Relaxed point defects in CaBi2O5 (Pbca)

Each is one defect in a periodic cell, named by the atoms that it adds and removes. Nearby atoms may have rearranged, and its site needn't be the most stable one. Unless it was free, the lattice is the bulk crystal's, which may come from another functional.

One interstitial H atom (Bi16Ca8HO40), relaxed in r2SCAN with the lattice free:
65
Lattice="-0.0224 0.0112 10.6332 -5.6283 -0.026 -10.6214 -0.0655 -16.5218 10.6157" pbc="T T T"
Bi -5.324 -1.06 -6.66
O -3.839 -2.138 -5.776
Bi -5.494 -4.347 -3.752
Ca -2.846 -1.543 -3.827
O -4.221 -3.079 -2.503
Bi -2.667 -4.302 -1.594
Bi -5.338 -7.257 -1.307
O -4.825 -9.25 -0.497
O -3.724 -0.931 -0.451
O -3.799 -6.249 -0.443
O -1.019 -2.124 0.376
Bi -2.51 -1.058 1.269
Ca -5.642 -15.12 1.446
Ca -2.81 -6.763 1.526
Bi -5.495 -3.992 1.539
O -3.333 -2.865 2.003
O -5.18 -11.143 2.07
O -4.341 -8.38 2.399
O -4.057 -0.136 2.434
O -1.37 -5.235 2.459
O -4.3 -13.59 2.749
O -4.193 -5.227 2.809
O -1.231 -0.11 2.793
O -1.387 -8.44 2.942
O -0.519 -2.842 3.224
O -2.471 -11.229 3.408
Bi -2.665 -3.973 3.714
Ca -5.623 -6.719 3.778
Bi -3.087 -9.252 3.976
O -5.009 -10.014 4.824
O -3.609 -7.297 4.829
O -4.782 -15.666 4.852
O -0.932 -0.874 5.665
O -0.929 -6.325 5.797
O -2.113 -9.283 5.856
Bi -2.534 -7.26 6.641
Bi -2.981 -12.58 6.887
Ca -0.045 -9.772 7.002
O -5.158 -13.724 7.323
O -3.331 -5.433 7.33
O -4.46 -16.477 7.726
O -1.468 -11.339 7.829
O -4.115 -8.172 7.781
O -1.417 -3.062 7.752
O -1.634 -16.465 8.083
O -4.281 -11.349 8.165
O -1.294 -8.176 8.218
O -2.322 -13.746 8.542
O -0.515 -5.418 8.604
Bi -0.158 -12.627 9.044
Ca -2.834 -9.792 9.113
Ca -0.048 -1.516 9.052
Bi -3.174 -15.56 9.257
O -4.664 -14.485 10.14
O -1.968 -15.678 10.976
O -0.868 -7.344 11.07
O -1.917 -10.277 11.157
Bi -0.302 -9.28 11.902
Bi -3.068 -12.206 12.209
O -1.489 -13.521 13.05
Bi -0.221 -12.406 14.313
Ca -2.852 -15.086 14.368
H -0.061 -9.532 14.92
O -1.816 -14.382 16.281
Bi -0.369 -15.508 17.194

One O vacancy (Bi32Ca16O79, charge +2), loosely relaxed in r2SCAN:
127
Lattice="-11.2811 0 0 -5.6406 0 10.5707 0 16.4863 0" pbc="T T T"
O -6.695 8.955 0.221
O -1.105 8.983 0.238
O -7.245 5.963 0.303
O -1.609 5.97 0.252
O -1.788 0.733 0.398
O -7.452 0.762 0.394
O -0.984 14.234 0.463
O -6.656 14.259 0.496
Bi -11.595 7.209 1.245
Bi -5.902 7.183 1.248
Ca -8.506 9.575 1.342
Bi -8.152 15.41 1.307
Bi -2.524 15.415 1.339
Bi -2.992 4.243 1.522
Bi -8.629 4.264 1.535
Ca -2.909 9.728 1.473
Bi -5.491 12.405 1.515
Bi -11.223 12.643 1.485
Ca -11.214 1.49 1.563
Ca -5.592 1.49 1.568
O -9.034 13.541 2.038
O -3.316 13.563 1.997
O -5.029 5.449 2.093
O -10.691 5.474 2.062
O -7.066 3.025 2.424
O -1.416 3.021 2.427
O -7.169 11.212 2.371
O -10.134 8.241 2.473
O -4.457 8.173 2.474
O -12.563 11.203 2.487
O -9.679 16.351 2.454
O -4.063 16.36 2.464
O -7.256 8.133 2.711
O -1.684 8.121 2.697
O -9.882 3.037 2.863
O -4.241 3.026 2.866
O -4.237 11.215 2.89
O -12.507 16.322 2.867
O -6.875 16.334 2.877
O -7.904 5.448 3.214
O -2.238 5.434 3.181
O -11.739 13.59 3.342
O -6.21 13.569 3.352
Bi -11.45 4.301 3.726
Ca -8.405 1.508 3.756
Ca -2.757 1.503 3.752
Bi -5.809 4.271 3.751
Ca -5.771 9.689 3.78
Bi -2.658 12.446 3.787
Bi -8.112 12.645 3.786
Bi -8.774 7.251 3.923
Ca -11.56 9.461 3.934
Bi -3.151 7.186 3.952
Bi -10.922 15.439 4.025
Bi -5.324 15.462 4.034
O -9.397 9.255 4.775
O -3.827 14.312 4.831
O -9.335 14.383 4.83
O -10.308 0.833 4.906
O -4.668 0.846 4.908
O -4.464 5.971 4.949
O -10.21 6.161 4.873
O -3.937 8.957 4.994
O -12.986 7.61 5.476
O -7.467 7.532 5.564
O -12.594 10.585 5.589
O -6.785 10.585 5.628
O -13.025 2.113 5.681
O -7.375 2.144 5.675
O -12.099 15.537 5.772
O -6.498 15.578 5.776
Bi -8.176 9.357 6.528
Bi -11.565 1.03 6.615
Bi -5.92 1.052 6.611
Bi -13.861 9.308 6.591
Bi -8.622 3.963 6.85
Ca -11.235 6.733 6.801
Ca -5.572 6.781 6.767
Bi -11.172 12.276 6.821
Bi -5.51 12.269 6.841
Ca -14.156 15.009 6.814
Ca -8.525 15.04 6.85
Bi -14.286 3.961 6.85
O -10.712 2.822 7.342
O -5.076 2.838 7.353
O -14.767 11.047 7.414
O -9.088 11.075 7.375
O -12.705 5.229 7.704
O -7.044 5.239 7.683
O -9.694 8.365 7.684
O -12.723 13.48 7.748
O -10.05 0.106 7.812
O -4.399 0.106 7.779
O -15.319 8.328 7.796
O -7.082 13.502 7.751
O -12.504 8.34 8.021
O -6.853 8.386 8.006
O -12.872 0.088 8.111
O -7.222 0.117 8.113
O -9.875 5.244 8.141
O -9.912 13.493 8.128
O -15.519 5.252 8.155
O -15.526 13.498 8.165
O -11.909 11.053 8.449
O -13.532 2.826 8.549
O -6.264 11.105 8.51
O -7.898 2.836 8.554
Bi -11.45 3.992 9.023
Bi -5.813 4.018 9.041
Ca -8.367 6.787 9.001
Bi -8.35 12.261 9.028
Ca -14.018 6.76 9.057
Bi -13.987 12.245 9.055
Ca -11.353 15.009 9.09
Ca -5.705 15.029 9.051
Bi -10.984 9.303 9.203
Bi -5.368 9.328 9.242
Bi -14.383 1.034 9.292
Bi -8.732 1.031 9.303
O -9.306 15.536 10.146
O -15.802 2.158 10.241
O -10.197 7.519 10.211
O -15.008 15.58 10.168
O -10.143 2.144 10.266
O -15.83 7.561 10.276
O -15.347 10.549 10.271
O -9.747 10.556 10.28

One O vacancy (Bi32Ca16O79, charge +1, atomic moments summing to 0.9 μB), relaxed in r2SCAN:
127
Lattice="-11.2811 0 0 -5.6406 0 10.5707 0 16.4863 0" pbc="T T T"
O -6.81 5.719 0.042
O -6.778 8.69 0.187
O -1.389 14.249 0.152
O -7.418 0.709 0.302
O -1.473 5.891 0.289
O -1.063 8.946 0.275
O -6.83 14.197 0.345
O -1.921 0.864 0.355
Bi -5.798 7.117 1.272
Bi -11.509 7.157 1.308
Bi -8.208 15.398 1.293
Bi -2.622 15.446 1.262
Ca -5.537 1.413 1.476
Ca -11.219 1.456 1.492
Ca -2.925 9.513 1.523
Ca -8.544 9.604 1.458
Bi -11.147 12.404 1.525
Bi -8.605 4.166 1.562
Bi -2.936 4.214 1.581
Bi -5.58 12.479 1.558
O -3.497 13.64 2.004
O -10.617 5.398 2.115
O -9.091 13.618 2.052
O -4.948 5.408 2.185
O -7.019 2.926 2.43
O -7.11 11.171 2.412
O -1.463 11.151 2.354
O -1.37 2.968 2.459
O -9.689 16.36 2.493
O -10.067 8.105 2.557
O -4.043 16.36 2.559
O -7.227 8.054 2.699
O -4.445 8.08 2.677
O -4.27 11.127 2.749
O -12.505 16.351 2.696
O -1.608 8.08 2.754
O -9.94 11.186 2.844
O -6.862 16.342 2.77
O -9.834 2.946 2.855
O -4.202 2.937 2.853
O -7.788 5.392 3.157
O -2.165 5.396 3.233
O -11.943 13.635 3.157
O -6.281 13.611 3.241
Bi -2.713 12.421 3.641
Bi -8.367 12.422 3.73
Ca -8.374 1.42 3.791
Ca -2.728 1.429 3.797
Bi -11.403 4.213 3.76
Bi -5.78 4.165 3.751
Ca -11.386 9.647 3.817
Ca -5.766 9.646 3.832
Bi -11.047 15.409 3.95
Bi -8.673 7.155 3.988
Bi -5.391 15.416 4.008
Bi -3.07 7.143 4.055
O -10.272 0.745 4.937
O -9.7 14.23 4.942
O -4.029 14.21 4.929
O -4.646 0.769 4.984
O -9.946 5.915 5.016
O -9.469 8.963 4.952
O -3.867 8.967 5.046
O -4.267 5.867 5.142
O -12.935 7.591 5.541
O -7.256 7.562 5.511
O -12.428 15.827 5.509
O -12.969 2.334 5.615
O -12.457 10.582 5.621
O -6.883 10.556 5.632
O -6.732 15.759 5.618
O -7.359 2.297 5.654
Bi -11.607 1.107 6.536
Bi -5.974 1.102 6.602
Bi -13.777 9.349 6.604
Bi -8.159 9.269 6.59
Ca -14.252 15.087 6.746
Bi -14.309 4.065 6.844
Ca -11.133 6.804 6.753
Ca -5.49 6.81 6.827
Bi -5.452 12.235 6.803
Ca -8.614 15.069 6.77
Bi -8.616 4.056 6.853
Bi -11.206 12.313 6.885
O -10.698 2.877 7.301
O -5.075 2.879 7.357
O -14.726 11.11 7.359
O -9.139 10.958 7.512
O -12.668 5.288 7.645
O -7.024 5.289 7.707
O -9.542 8.193 7.73
O -7.118 13.494 7.662
O -12.747 13.638 7.68
O -10.131 0.157 7.776
O -4.48 0.159 7.806
O -15.22 8.374 7.853
O -12.94 0.168 8.022
O -12.396 8.401 8.002
O -7.32 0.15 8.08
O -6.768 8.369 8.07
O -15.575 13.569 8.071
O -9.88 13.562 8.204
O -15.465 5.302 8.255
O -9.877 5.271 8.274
O -7.91 2.887 8.549
O -6.217 11.118 8.515
O -12.019 11.231 8.547
O -13.489 2.891 8.562
Bi -11.485 4.038 8.995
Bi -13.971 12.348 9.017
Bi -8.263 12.329 8.981
Ca -5.758 15.047 9.015
Bi -5.792 4.064 9.067
Ca -8.319 6.804 9.137
Ca -13.89 6.854 9.132
Ca -11.436 15.083 9.067
Bi -10.941 9.376 9.227
Bi -14.402 1.075 9.281
Bi -8.834 1.14 9.257
Bi -5.312 9.333 9.286
O -10.27 2.409 10.17
O -15.168 15.72 10.235
O -15.739 2.277 10.259
O -15.745 7.577 10.348
O -15.298 10.568 10.283
O -9.711 15.948 10.345
O -9.89 7.707 10.566

One O vacancy (Bi32Ca16O79, charge -2), relaxed in r2SCAN:
127
Lattice="-11.2811 0 0 -5.6406 0 10.5707 0 16.4863 0" pbc="T T T"
O -4.212 2.596 0.034
O -1.776 0.619 0.143
O -1.38 14.108 0.181
O -7.313 6.016 0.338
O -1.649 5.97 0.343
O -6.67 9.019 0.347
O -1.071 8.962 0.292
O -7.061 14.097 0.266
O -7.443 0.743 0.351
Bi -2.615 15.409 1.221
Bi -11.557 7.139 1.293
Bi -5.933 7.166 1.311
Bi -8.24 15.428 1.314
Ca -11.184 1.364 1.394
Ca -5.513 1.44 1.517
Bi -3.061 4.128 1.512
Ca -8.564 9.681 1.508
Ca -2.926 9.672 1.503
Bi -11.166 12.462 1.524
Bi -5.508 12.452 1.541
Bi -8.626 4.162 1.599
O -10.647 5.377 2.037
O -5.088 5.382 2.083
O -9.142 13.672 2.127
O -3.479 13.664 2.121
O -1.401 2.909 2.323
O -7.082 11.201 2.396
O -1.448 11.198 2.392
O -7.022 2.938 2.47
O -10.09 8.122 2.507
O -4.446 8.11 2.528
O -12.454 16.307 2.625
O -9.677 16.361 2.612
O -3.991 16.378 2.589
O -6.825 16.34 2.708
O -7.277 8.117 2.786
O -1.619 8.118 2.769
O -9.914 11.209 2.846
O -9.871 2.875 2.892
O -4.27 11.206 2.86
O -4.198 2.953 2.991
O -11.949 13.629 3.163
O -6.284 13.648 3.166
O -7.884 5.384 3.256
O -2.211 5.383 3.274
Bi -11.506 4.14 3.725
Bi -8.345 12.451 3.734
Bi -2.691 12.466 3.734
Ca -2.634 1.381 3.809
Bi -5.804 4.193 3.803
Ca -11.392 9.687 3.765
Ca -5.737 9.681 3.774
Ca -8.351 1.372 3.853
Bi -3.084 7.145 3.997
Bi -8.766 7.164 4
Bi -11.041 15.371 4.005
Bi -5.345 15.395 3.961
O -9.502 9.025 4.95
O -10.137 6.015 4.973
O -4.472 5.992 4.967
O -3.852 8.992 4.963
O -9.816 13.999 4.989
O -4.132 14.103 5.013
O -4.496 0.655 5.061
O -9.964 0.333 5.282
O -12.566 2.422 5.33
O -12.55 15.847 5.367
O -6.764 15.809 5.418
O -7.172 2.356 5.534
O -13.033 7.51 5.621
O -7.418 7.51 5.608
O -12.431 10.51 5.62
O -6.787 10.516 5.613
Bi -11.591 1.106 6.624
Bi -5.92 1.091 6.574
Bi -13.799 9.316 6.578
Bi -8.17 9.341 6.564
Ca -8.544 15.065 6.602
Bi -14.212 4.011 6.814
Ca -11.157 6.817 6.818
Ca -5.509 6.83 6.795
Bi -11.111 12.281 6.783
Bi -5.471 12.285 6.822
Ca -14.233 15.048 6.752
Bi -8.529 4.096 6.904
O -14.693 11.089 7.338
O -9.045 11.138 7.302
O -4.995 2.864 7.35
O -10.398 2.876 7.525
O -12.723 13.495 7.634
O -7.077 13.553 7.603
O -12.621 5.256 7.682
O -4.463 0.116 7.818
O -6.963 5.397 7.778
O -15.277 8.385 7.811
O -9.639 8.415 7.81
O -7.27 0.142 7.87
O -6.815 8.419 8.033
O -15.412 5.283 8.1
O -12.461 8.386 8.082
O -9.886 13.65 8.086
O -9.799 5.386 8.213
O -15.553 13.537 8.199
O -13.037 16.35 8.237
O -13.373 2.671 8.329
O -7.683 2.94 8.533
O -11.835 11.122 8.527
O -6.233 11.133 8.535
Bi -11.33 4.077 9.038
Bi -5.753 4.058 9.042
Bi -13.954 12.286 9.02
Bi -8.309 12.361 8.982
Ca -13.985 6.792 9.051
Ca -8.306 6.876 9.106
Ca -5.827 15.107 9.052
Bi -8.868 1.21 9.228
Ca -11.488 14.928 9.162
Bi -14.401 1.022 9.272
Bi -10.979 9.343 9.302
Bi -5.352 9.335 9.284
O -15.661 2.331 10.226
O -15.868 7.507 10.236
O -9.607 10.536 10.249
O -10.215 7.529 10.282
O -15.278 10.524 10.258
O -9.807 15.742 10.448
O -15.36 15.857 10.43

One O vacancy (Bi32Ca16O79, charge -1, atomic moments summing to 0.9 μB), relaxed in r2SCAN:
127
Lattice="-11.2811 0 0 -5.6406 0 10.5707 0 16.4863 0" pbc="T T T"
O -4.198 2.556 0.022
O -1.742 0.583 0.147
O -1.342 14.097 0.22
O -7.364 0.703 0.283
O -7.301 5.985 0.322
O -1.628 5.966 0.303
O -6.686 9.007 0.329
O -1.072 8.979 0.294
O -7.065 14.102 0.283
Bi -2.596 15.391 1.242
Bi -11.568 7.156 1.282
Bi -5.942 7.165 1.301
Bi -8.223 15.439 1.34
Ca -11.164 1.385 1.404
Ca -5.497 1.449 1.526
Bi -3.055 4.142 1.49
Ca -8.573 9.694 1.5
Ca -2.933 9.681 1.497
Bi -11.175 12.468 1.527
Bi -5.509 12.457 1.536
Bi -8.618 4.168 1.605
O -10.649 5.39 2.024
O -5.087 5.383 2.072
O -3.48 13.662 2.133
O -9.158 13.715 2.163
O -1.395 2.928 2.299
O -7.093 11.222 2.392
O -1.454 11.211 2.389
O -7.024 2.932 2.472
O -10.097 8.132 2.499
O -4.455 8.115 2.517
O -12.438 16.325 2.636
O -3.984 16.379 2.593
O -9.663 16.4 2.661
O -6.826 16.367 2.714
O -7.286 8.123 2.771
O -1.625 8.13 2.761
O -9.867 2.895 2.918
O -9.911 11.226 2.86
O -4.281 11.211 2.862
O -4.192 2.962 2.971
O -2.212 5.402 3.241
O -11.963 13.64 3.178
O -6.282 13.667 3.159
O -7.876 5.39 3.256
Bi -11.501 4.192 3.695
Bi -8.345 12.455 3.741
Bi -2.701 12.451 3.749
Ca -2.64 1.405 3.775
Bi -5.793 4.208 3.789
Ca -11.394 9.698 3.761
Ca -5.751 9.683 3.771
Ca -8.337 1.406 3.89
Bi -8.773 7.17 3.989
Bi -3.092 7.155 3.984
Bi -11.038 15.372 3.999
Bi -5.333 15.398 3.962
O -9.509 9.025 4.945
O -10.145 6.006 4.955
O -4.461 5.984 4.969
O -3.863 8.992 4.957
O -9.823 14.031 5.008
O -4.104 14.118 5.008
O -4.464 0.646 5.082
O -12.62 2.467 5.326
O -9.982 0.355 5.4
O -6.76 15.82 5.416
O -12.559 15.917 5.36
O -7.146 2.368 5.567
O -13.045 7.497 5.617
O -7.422 7.51 5.596
O -12.443 10.517 5.613
O -6.804 10.52 5.612
Bi -11.67 1.137 6.575
Bi -5.888 1.082 6.583
Bi -13.804 9.314 6.572
Bi -8.179 9.332 6.565
Ca -8.533 15.067 6.627
Bi -14.257 4.055 6.798
Ca -11.173 6.781 6.812
Ca -5.521 6.832 6.782
Bi -11.123 12.277 6.8
Bi -5.483 12.279 6.83
Ca -14.231 15.039 6.755
Bi -8.515 4.035 6.895
O -14.7 11.091 7.331
O -9.065 11.126 7.309
O -4.969 2.842 7.385
O -10.492 2.732 7.567
O -7.08 13.55 7.624
O -12.642 5.241 7.702
O -6.982 5.345 7.717
O -12.726 13.512 7.653
O -4.393 0.106 7.846
O -15.284 8.384 7.803
O -9.649 8.381 7.796
O -7.211 0.131 7.888
O -6.829 8.396 8.036
O -15.44 5.293 8.114
O -12.466 8.374 8.065
O -9.889 13.643 8.097
O -12.878 16.457 8.129
O -9.83 5.274 8.216
O -15.554 13.538 8.2
O -13.387 2.681 8.291
O -7.686 2.908 8.531
O -11.853 11.114 8.525
O -6.249 11.123 8.525
Bi -13.965 12.268 9.018
Bi -8.318 12.339 8.982
Bi -11.395 4.037 9.067
Bi -5.759 4.05 9.054
Ca -13.991 6.802 9.06
Ca -8.338 6.827 9.077
Ca -5.809 15.102 9.082
Bi -8.849 1.168 9.25
Ca -11.474 14.914 9.189
Bi -14.369 1.051 9.271
Bi -10.987 9.328 9.285
Bi -5.36 9.33 9.274
O -15.872 7.511 10.234
O -15.291 10.53 10.248
O -9.621 10.522 10.239
O -15.62 2.359 10.251
O -10.231 7.505 10.26
O -15.32 15.887 10.439
O -9.777 15.719 10.455
